Relaxed structures: P43212 SiO2(100) on Fm-3m NaI(100)

3 cells of SiO2(100) on 10 of NaI(100), with [001] along [011]; the film is strained by +5.0% and +0.0% in the plane and −1.5% along its normal. The learned potential PET-MAD placed the film on the substrate, for up to three pairs of terminations. DFT then relaxed up to 6 Å on each side of the interface, with the rest of the substrate held and the rest of the film rigid, and the same atoms of each slab alone.

The interface (60 I, 60 Na, 180 O and 90 Si atoms), relaxed in r2SCAN+rVV10:
390
Lattice="9.0239 0 0 0 22.5599 0 0 0 51.2" pbc="T T F"
I 0.006 -0.001 6.876
I 4.518 -0.001 6.876
I 0.006 4.511 6.876
I 4.518 4.511 6.876
I 0.006 9.023 6.876
I 4.518 9.023 6.876
I 0.006 13.535 6.876
I 4.518 13.535 6.876
I 0.006 18.047 6.876
I 4.518 18.047 6.876
Na 2.263 2.256 7.049
Na 6.775 2.256 7.049
Na 2.263 6.768 7.049
Na 6.775 6.768 7.049
Na 2.263 11.28 7.049
Na 6.775 11.28 7.049
Na 2.263 15.792 7.049
Na 6.775 15.792 7.049
Na 2.263 20.304 7.049
Na 6.775 20.304 7.049
Na 0.012 0.005 10.086
Na 4.524 0.005 10.086
Na 0.012 4.517 10.086
Na 4.524 4.517 10.086
Na 0.012 9.028 10.086
Na 4.524 9.028 10.086
Na 0.012 13.54 10.086
Na 4.524 13.54 10.086
Na 0.012 18.052 10.086
Na 4.524 18.052 10.086
I 2.259 2.257 10.152
I 6.771 2.257 10.152
I 2.259 6.769 10.152
I 6.771 6.769 10.152
I 2.259 11.281 10.152
I 6.771 11.281 10.152
I 2.259 15.793 10.152
I 6.771 15.793 10.152
I 2.259 20.305 10.152
I 6.771 20.305 10.152
I 0 0 13.309
I 4.512 0 13.309
Na 2.256 2.256 13.309
Na 6.768 2.256 13.309
I 0 4.512 13.309
I 4.512 4.512 13.309
Na 2.256 6.768 13.309
Na 6.768 6.768 13.309
I 0 9.024 13.309
I 4.512 9.024 13.309
Na 2.256 11.28 13.309
Na 6.768 11.28 13.309
I 0 13.536 13.309
I 4.512 13.536 13.309
Na 2.256 15.792 13.309
Na 6.768 15.792 13.309
I 0 18.048 13.309
I 4.512 18.048 13.309
Na 2.256 20.304 13.309
Na 6.768 20.304 13.309
Na 0 0 16.499
Na 4.512 0 16.499
I 2.256 2.256 16.499
I 6.768 2.256 16.499
Na 0 4.512 16.499
Na 4.512 4.512 16.499
I 2.256 6.768 16.499
I 6.768 6.768 16.499
Na 0 9.024 16.499
Na 4.512 9.024 16.499
I 2.256 11.28 16.499
I 6.768 11.28 16.499
Na 0 13.536 16.499
Na 4.512 13.536 16.499
I 2.256 15.792 16.499
I 6.768 15.792 16.499
Na 0 18.048 16.499
Na 4.512 18.048 16.499
I 2.256 20.304 16.499
I 6.768 20.304 16.499
Na 2.233 2.27 19.553
I 4.497 9.073 19.628
Na 2.337 11.324 19.568
I 4.452 18.058 19.554
Na 2.248 20.308 19.556
Na 6.691 20.379 19.645
I 4.414 0.055 19.708
I 4.518 4.448 19.73
Na 2.279 6.856 19.658
Na 6.753 6.898 19.731
I 0.03 9.123 19.678
Na 2.144 15.796 19.749
I 9.017 4.464 19.754
I 9.003 13.501 19.778
I 4.465 13.615 19.821
I 8.946 18.176 19.787
Na 6.76 2.184 19.93
Na 6.664 11.295 19.923
Na 6.788 15.774 19.86
I 0.081 22.547 20.055
Na 4.466 17.669 22.491
I 2.308 6.959 22.696
I 6.206 20.38 22.702
Na 4.718 4.898 22.751
Na 9.018 9.066 22.839
Na 8.985 4.74 22.908
I 6.828 6.919 22.897
I 1.895 16.118 22.863
Na 8.718 13.608 22.994
I 6.755 11.141 23.062
I 6.854 2.182 23.265
Na 8.638 22.099 23.319
I 6.709 15.947 23.352
Na 8.735 18.527 23.472
Na 4.109 14.264 24.186
Na 4.638 0.127 24.335
Na 4.539 8.389 24.287
I 2.986 3.184 24.639
I 3.042 11.112 24.635
O 0.16 20.433 24.753
O 0.361 13.047 24.923
O 0.261 5.049 24.955
I 3.777 19.163 25.049
O 3.334 0.111 26.049
O 3.37 14.779 26.114
O 3.597 7.85 26.165
Si 0.272 20.608 26.299
Si 0.402 5.549 26.395
Si 0.321 13.193 26.448
O 0.981 7.04 26.729
Si 2.382 18.449 26.908
O 0.782 22.063 26.859
Si 2.312 3.316 27.002
Si 2.272 10.925 26.962
O 1.908 16.936 26.957
Si 2.205 0.299 27.087
Si 2.333 7.904 27.055
O 7.833 12.957 27.147
O 0.784 14.625 27.12
Si 2.28 15.313 27.064
O 1.144 19.447 27.081
O 7.828 20.414 27.092
O 7.959 5.506 27.209
O 1.315 4.508 27.348
O 1.72 9.451 27.272
O 1.182 12.038 27.298
O 1.711 1.874 27.367
O 3.663 3.605 27.88
O 3.563 11.232 27.923
O 3.389 18.759 28.155
O 6.555 22.317 28.394
Si 7.158 5.758 28.521
O 6.485 7.281 28.5
Si 7.115 13.273 28.5
O 6.495 14.821 28.465
Si 7.125 20.754 28.455
O 2.711 7.458 28.623
O 2.793 15.159 28.65
O 5.541 17.293 28.646
O 2.694 22.421 28.618
O 5.902 4.775 28.705
O 5.831 12.347 28.743
Si 6.747 16.319 28.723
O 5.802 19.877 28.685
Si 6.812 1.231 28.78
O 5.6 2.187 28.846
Si 6.744 8.778 28.787
O 5.542 9.75 28.771
Si 4.805 3.647 28.957
Si 4.745 11.202 28.953
Si 4.736 18.715 28.956
O 8.228 1.735 29.198
O 8.163 9.292 29.199
O 8.141 16.858 29.191
O 8.021 13.24 29.845
O 8.042 20.72 29.795
O 8.04 5.728 29.876
Si 2.309 7.393 30.135
Si 2.31 14.94 30.126
Si 2.309 22.409 30.142
O 0.504 3.615 30.54
O 4.263 3.724 30.47
O 1.583 5.998 30.55
Si 0.076 9.602 30.539
O 0.491 11.144 30.533
O 4.244 11.226 30.482
O 1.558 13.539 30.476
Si 0.062 17.118 30.537
O 0.493 18.655 30.532
O 4.309 18.712 30.495
O 1.367 1.108 30.6
Si 0.102 2.071 30.556
O 1.334 8.63 30.582
O 1.314 16.151 30.592
O 1.558 21.036 30.559
Si 0.222 5.192 30.796
Si 0.206 12.724 30.777
Si 0.198 20.222 30.786
O 3.663 7.466 31.025
O 3.644 14.98 31.043
O 3.673 22.487 31.012
O 8.116 1.75 31.773
O 8.116 9.27 31.773
O 8.116 16.79 31.773
Si 4.617 3.966 32.029
Si 4.617 11.486 32.029
Si 4.617 19.005 32.029
O 5.878 0.428 32.258
O 8.761 5.419 32.321
O 4.999 5.508 32.298
Si 4.537 7.053 32.303
O 5.878 7.948 32.258
O 8.761 12.939 32.321
O 4.999 13.028 32.298
Si 4.537 14.573 32.303
O 5.878 15.468 32.258
O 4.999 20.548 32.298
O 8.761 20.459 32.321
Si 4.537 22.093 32.303
O 5.896 3.068 32.434
O 5.896 10.588 32.434
O 5.896 18.108 32.434
Si 6.766 1.723 32.651
Si 6.766 9.243 32.651
Si 6.766 16.763 32.651
O 3.296 3.554 32.862
O 3.296 11.074 32.862
O 3.296 18.594 32.862
O 3.69 7.357 33.643
O 3.69 14.877 33.643
O 3.69 22.397 33.643
Si 0.216 5.487 33.851
Si 0.216 13.007 33.851
Si 0.216 20.526 33.851
O 1.099 6.825 34.061
O 1.099 14.345 34.061
O 1.099 21.865 34.061
O 7.236 1.644 34.185
O 1.964 1.752 34.243
Si 2.442 3.289 34.207
O 1.109 4.197 34.232
O 7.236 9.164 34.185
O 1.964 9.272 34.243
Si 2.442 10.809 34.207
O 1.109 11.716 34.232
O 7.236 16.684 34.185
O 1.964 16.792 34.243
Si 2.442 18.328 34.207
O 1.109 19.236 34.232
Si 2.365 0.21 34.483
Si 2.365 7.73 34.483
Si 2.365 15.25 34.483
O 7.895 5.532 34.735
O 7.895 13.052 34.735
O 7.895 20.572 34.735
O 3.372 3.647 35.477
O 3.372 11.167 35.477
O 3.372 18.687 35.477
Si 6.869 1.422 35.733
Si 6.869 8.941 35.733
Si 6.869 16.461 35.733
O 5.617 4.954 35.965
Si 6.954 5.855 36.005
O 6.488 7.398 35.997
O 2.733 7.492 36.027
O 5.617 12.474 35.965
Si 6.954 13.375 36.005
O 6.488 14.918 35.997
O 2.733 15.012 36.027
O 5.617 19.994 35.965
Si 6.954 20.895 36.005
O 6.488 22.438 35.997
O 2.733 22.532 36.027
O 5.584 2.314 36.138
O 5.584 9.834 36.138
O 5.584 17.354 36.138
Si 4.721 3.664 36.355
Si 4.721 11.184 36.355
Si 4.721 18.704 36.355
O 8.186 1.834 36.569
O 8.186 9.354 36.569
O 8.186 16.874 36.569
O 7.801 5.559 37.349
O 7.801 13.079 37.349
O 7.801 20.599 37.349
Si 2.251 7.419 37.556
Si 2.251 14.939 37.556
Si 2.251 22.459 37.556
O 1.371 6.079 37.761
O 1.371 13.599 37.761
O 1.371 21.119 37.761
O 1.352 1.186 37.936
Si 0.022 2.099 37.91
O 0.502 3.635 37.941
O 4.252 3.749 37.888
O 1.352 8.706 37.936
Si 0.022 9.619 37.91
O 0.502 11.155 37.941
O 4.252 11.269 37.888
O 1.352 16.226 37.936
Si 0.022 17.139 37.91
O 0.502 18.675 37.941
O 4.252 18.789 37.888
Si 0.102 5.177 38.185
Si 0.102 12.697 38.185
Si 0.102 20.217 38.185
O 3.595 7.376 38.442
O 3.595 14.896 38.442
O 3.595 22.416 38.442
O 8.233 1.75 39.255
O 8.233 9.27 39.255
O 8.233 16.79 39.255
Si 4.758 4.009 39.383
Si 4.758 11.529 39.383
Si 4.758 19.049 39.383
O 5.938 0.499 39.482
O 5.174 5.564 39.524
O 5.938 8.019 39.482
O 5.174 13.084 39.524
O 5.938 15.539 39.482
O 5.174 20.604 39.524
O 6.077 3.133 39.574
Si 4.664 7.064 39.577
O 6.077 10.653 39.574
Si 4.664 14.584 39.577
O 6.077 18.173 39.574
Si 4.664 22.104 39.577
O 8.87 5.356 39.791
O 8.87 12.876 39.791
O 8.87 20.396 39.791
Si 6.821 1.774 39.992
Si 6.821 9.294 39.992
Si 6.821 16.814 39.992
O 3.506 3.595 40.34
O 3.506 11.115 40.34
O 3.506 18.635 40.34
O 3.791 7.394 40.989
O 3.791 14.914 40.989
O 3.791 22.434 40.989
Si 0.355 5.505 41.336
Si 0.355 13.025 41.336
Si 0.355 20.545 41.336
Si 2.386 0.431 41.374
O 1.213 6.954 41.421
Si 2.386 7.951 41.374
O 1.213 14.474 41.421
Si 2.386 15.471 41.374
O 1.213 21.994 41.421
O 7.165 1.613 41.516
O 7.165 9.133 41.516
O 7.165 16.653 41.516
Si 2.717 3.439 41.747
O 1.392 4.342 41.75
Si 2.717 10.959 41.747
O 1.392 11.862 41.75
Si 2.717 18.479 41.747
O 1.392 19.382 41.75
O 2.118 1.895 41.763
O 2.118 9.415 41.763
O 2.118 16.935 41.763
O 5.857 4.504 41.925
O 5.857 12.024 41.925
O 5.857 19.544 41.925
O 8.243 5.568 42.422
O 8.243 13.088 42.422
O 8.243 20.608 42.422
Si 6.635 5.666 42.89
Si 6.635 13.186 42.89
Si 6.635 20.706 42.89
O 3.638 3.67 43.038
O 6.135 7.164 42.968
O 3.638 11.19 43.038
O 6.135 14.684 42.968
O 3.638 18.71 43.038
O 6.135 22.204 42.968
Si 6.942 1.143 43.111
Si 6.942 8.663 43.111
Si 6.942 16.183 43.111
Si 5.312 3.709 43.257
Si 5.312 11.229 43.257
Si 5.312 18.749 43.257
O 5.681 2.161 43.529
O 5.681 9.681 43.529
O 5.681 17.201 43.529
O 8.224 1.109 43.977
O 8.224 8.629 43.977
O 8.224 16.149 43.977
O 5.996 4.839 44.31
O 5.996 12.359 44.31
O 5.996 19.879 44.31

The strained slab of P43212 SiO2(100) alone (180 O and 90 Si atoms), relaxed in r2SCAN+rVV10:
270
Lattice="9.0239 0 0 0 22.5599 0 0 0 32" pbc="T T F"
O 1.549 4.452 6.892
O 1.549 11.972 6.892
O 1.549 19.492 6.892
O 3.612 0.884 7.146
O 3.614 8.403 7.146
O 3.612 15.924 7.146
O 1.133 7.13 7.576
O 1.132 14.649 7.577
O 1.132 22.169 7.577
Si 0.782 5.591 7.82
Si 0.781 13.11 7.82
Si 0.781 20.63 7.82
Si 2.371 0.669 8.013
O 8.159 5.494 7.97
Si 2.373 8.189 8.013
O 8.158 13.013 7.97
Si 2.371 15.709 8.013
O 8.159 20.533 7.97
Si 2.095 3.644 8.244
Si 2.095 11.164 8.244
Si 2.095 18.684 8.244
O 1.587 2.131 8.414
O 1.586 9.65 8.414
O 1.586 17.17 8.414
O 3.677 3.786 8.638
O 3.677 11.306 8.638
O 3.676 18.826 8.638
O 1.321 4.792 9.186
O 6.562 7.255 9.162
O 1.321 12.31 9.186
O 6.562 14.774 9.162
O 1.321 19.831 9.186
O 6.562 22.294 9.162
Si 7.251 5.743 9.266
Si 7.251 13.262 9.266
Si 7.251 20.782 9.266
O 6.037 4.705 9.409
O 6.036 12.225 9.409
O 6.036 19.745 9.409
O 2.671 -0.001 9.509
O 2.671 7.519 9.508
O 2.671 15.039 9.508
Si 6.734 1.223 9.572
O 5.509 2.169 9.63
Si 6.734 8.743 9.572
O 5.509 9.689 9.63
Si 6.734 16.262 9.572
O 5.509 17.209 9.63
Si 4.826 3.686 9.724
Si 4.825 11.206 9.724
Si 4.825 18.726 9.724
O 8.133 1.764 10.027
O 8.133 9.284 10.026
O 8.133 16.804 10.027
O 8.101 5.801 10.64
O 8.101 13.321 10.64
O 8.1 20.84 10.64
Si 2.288 7.448 11.027
Si 2.288 14.968 11.027
Si 2.288 22.488 11.027
O 4.303 3.82 11.248
O 4.303 11.34 11.248
O 4.303 18.86 11.248
O 1.311 1.161 11.448
Si 0.042 2.11 11.371
O 0.457 3.643 11.418
O 1.31 8.681 11.448
Si 0.042 9.63 11.37
O 0.457 11.163 11.418
O 1.31 16.201 11.448
Si 0.042 17.15 11.37
O 0.457 18.683 11.418
O 1.606 6.073 11.54
O 1.606 13.593 11.54
O 1.605 21.113 11.54
Si 0.239 5.232 11.623
Si 0.239 12.752 11.623
Si 0.239 20.272 11.623
O 3.674 0.045 11.84
O 3.675 7.565 11.84
O 3.675 15.085 11.84
O 8.079 1.794 12.589
O 8.079 9.314 12.589
O 8.079 16.834 12.589
Si 4.58 4.009 12.845
Si 4.58 11.529 12.845
Si 4.58 19.049 12.845
O 5.842 0.472 13.074
O 8.724 5.463 13.137
O 4.963 5.552 13.113
Si 4.5 7.096 13.118
O 5.842 7.992 13.074
O 8.724 12.983 13.137
O 4.963 13.072 13.113
Si 4.5 14.616 13.118
O 5.842 15.512 13.074
O 8.724 20.503 13.137
O 4.963 20.592 13.113
Si 4.5 22.136 13.118
O 5.86 3.111 13.25
O 5.86 10.632 13.25
O 5.86 18.151 13.25
Si 6.73 1.767 13.467
Si 6.73 9.287 13.467
Si 6.73 16.807 13.467
O 3.26 3.598 13.678
O 3.26 11.118 13.678
O 3.26 18.638 13.678
O 3.654 7.401 14.459
O 3.654 14.921 14.459
O 3.654 22.441 14.459
Si 0.18 5.53 14.667
Si 0.18 13.05 14.667
Si 0.18 20.57 14.667
O 1.062 6.869 14.877
O 1.062 14.389 14.877
O 1.062 21.909 14.877
O 7.199 1.688 15.001
Si 2.405 3.332 15.023
O 1.073 4.24 15.048
O 7.199 9.208 15.001
Si 2.405 10.852 15.023
O 1.073 11.76 15.048
O 7.199 16.728 15.001
Si 2.405 18.372 15.023
O 1.073 19.28 15.048
O 1.927 1.796 15.059
O 1.927 9.316 15.059
O 1.927 16.836 15.059
Si 2.329 0.254 15.298
Si 2.329 7.774 15.298
Si 2.329 15.293 15.298
O 7.858 5.575 15.551
O 7.858 13.095 15.551
O 7.858 20.615 15.551
O 3.335 3.691 16.292
O 3.335 11.211 16.292
O 3.335 18.731 16.292
Si 6.832 1.465 16.549
Si 6.832 8.985 16.549
Si 6.832 16.505 16.549
O 2.697 0.016 16.843
O 5.58 4.998 16.78
Si 6.918 5.899 16.821
O 6.452 7.442 16.813
O 2.697 7.536 16.843
O 5.58 12.518 16.78
Si 6.918 13.419 16.821
O 6.452 14.962 16.813
O 2.697 15.056 16.843
O 5.58 20.038 16.78
Si 6.918 20.939 16.821
O 6.452 22.482 16.813
O 5.548 2.358 16.953
O 5.548 9.878 16.953
O 5.548 17.398 16.953
Si 4.685 3.708 17.17
Si 4.685 11.228 17.17
Si 4.685 18.748 17.17
O 8.149 1.877 17.385
O 8.149 9.398 17.385
O 8.149 16.917 17.385
O 7.764 5.603 18.164
O 7.764 13.122 18.164
O 7.764 20.642 18.164
Si 2.215 7.463 18.372
Si 2.215 14.983 18.372
Si 2.215 22.503 18.372
O 1.335 6.122 18.577
O 1.335 13.642 18.577
O 1.335 21.162 18.577
Si 9.01 2.143 18.726
O 4.216 3.792 18.704
Si 9.01 9.662 18.726
O 4.216 11.312 18.704
Si 9.01 17.183 18.726
O 4.216 18.832 18.704
O 1.315 1.23 18.751
O 0.465 3.679 18.756
O 1.315 8.75 18.751
O 0.465 11.199 18.756
O 1.315 16.27 18.751
O 0.465 18.719 18.756
Si 0.066 5.221 19
Si 0.066 12.741 19
Si 0.066 20.261 19
O 3.558 7.42 19.258
O 3.558 14.94 19.258
O 3.558 22.46 19.258
O 8.196 1.794 20.07
O 8.196 9.314 20.07
O 8.196 16.834 20.07
Si 4.721 4.053 20.199
Si 4.721 11.573 20.199
Si 4.721 19.093 20.199
O 5.901 0.542 20.298
O 5.138 5.608 20.34
O 5.901 8.062 20.298
O 5.138 13.128 20.34
O 5.901 15.582 20.298
O 5.138 20.648 20.34
O 6.041 3.177 20.389
Si 4.627 7.108 20.393
O 6.041 10.697 20.389
Si 4.627 14.628 20.393
O 6.041 18.217 20.389
Si 4.627 22.148 20.393
O 8.834 5.399 20.607
O 8.834 12.919 20.607
O 8.834 20.439 20.607
Si 6.785 1.817 20.807
Si 6.785 9.338 20.807
Si 6.785 16.857 20.807
O 3.47 3.639 21.155
O 3.47 11.159 21.155
O 3.47 18.679 21.155
O 3.755 7.438 21.805
O 3.755 14.958 21.805
O 3.755 22.478 21.805
Si 2.349 0.475 22.189
Si 0.319 5.549 22.151
O 1.177 6.997 22.236
Si 2.349 7.995 22.189
Si 0.319 13.069 22.151
O 1.177 14.517 22.236
Si 2.349 15.514 22.189
Si 0.319 20.589 22.151
O 1.177 22.037 22.236
O 7.128 1.656 22.332
O 7.128 9.176 22.332
O 7.128 16.696 22.332
O 2.082 1.938 22.579
Si 2.681 3.482 22.562
O 1.356 4.385 22.565
O 2.082 9.458 22.579
Si 2.681 11.002 22.562
O 1.356 11.905 22.565
O 2.082 16.978 22.579
Si 2.681 18.522 22.562
O 1.356 19.425 22.565
O 5.82 4.548 22.741
O 5.82 12.068 22.741
O 5.82 19.588 22.741
O 8.206 5.612 23.238
O 8.206 13.132 23.238
O 8.206 20.651 23.238
Si 6.598 5.71 23.706
Si 6.598 13.23 23.706
Si 6.598 20.75 23.706
O 6.099 7.208 23.784
O 6.099 14.728 23.784
O 6.099 22.248 23.784
Si 6.905 1.187 23.927
O 3.602 3.713 23.854
Si 6.905 8.707 23.927
O 3.602 11.233 23.854
Si 6.905 16.227 23.927
O 3.602 18.753 23.854
Si 5.276 3.752 24.073
Si 5.276 11.272 24.073
Si 5.276 18.792 24.073
O 5.645 2.204 24.344
O 5.645 9.724 24.344
O 5.645 17.244 24.344
O 8.187 1.153 24.793
O 8.187 8.673 24.793
O 8.187 16.193 24.793
O 5.96 4.882 25.125
O 5.96 12.402 25.125
O 5.96 19.922 25.125
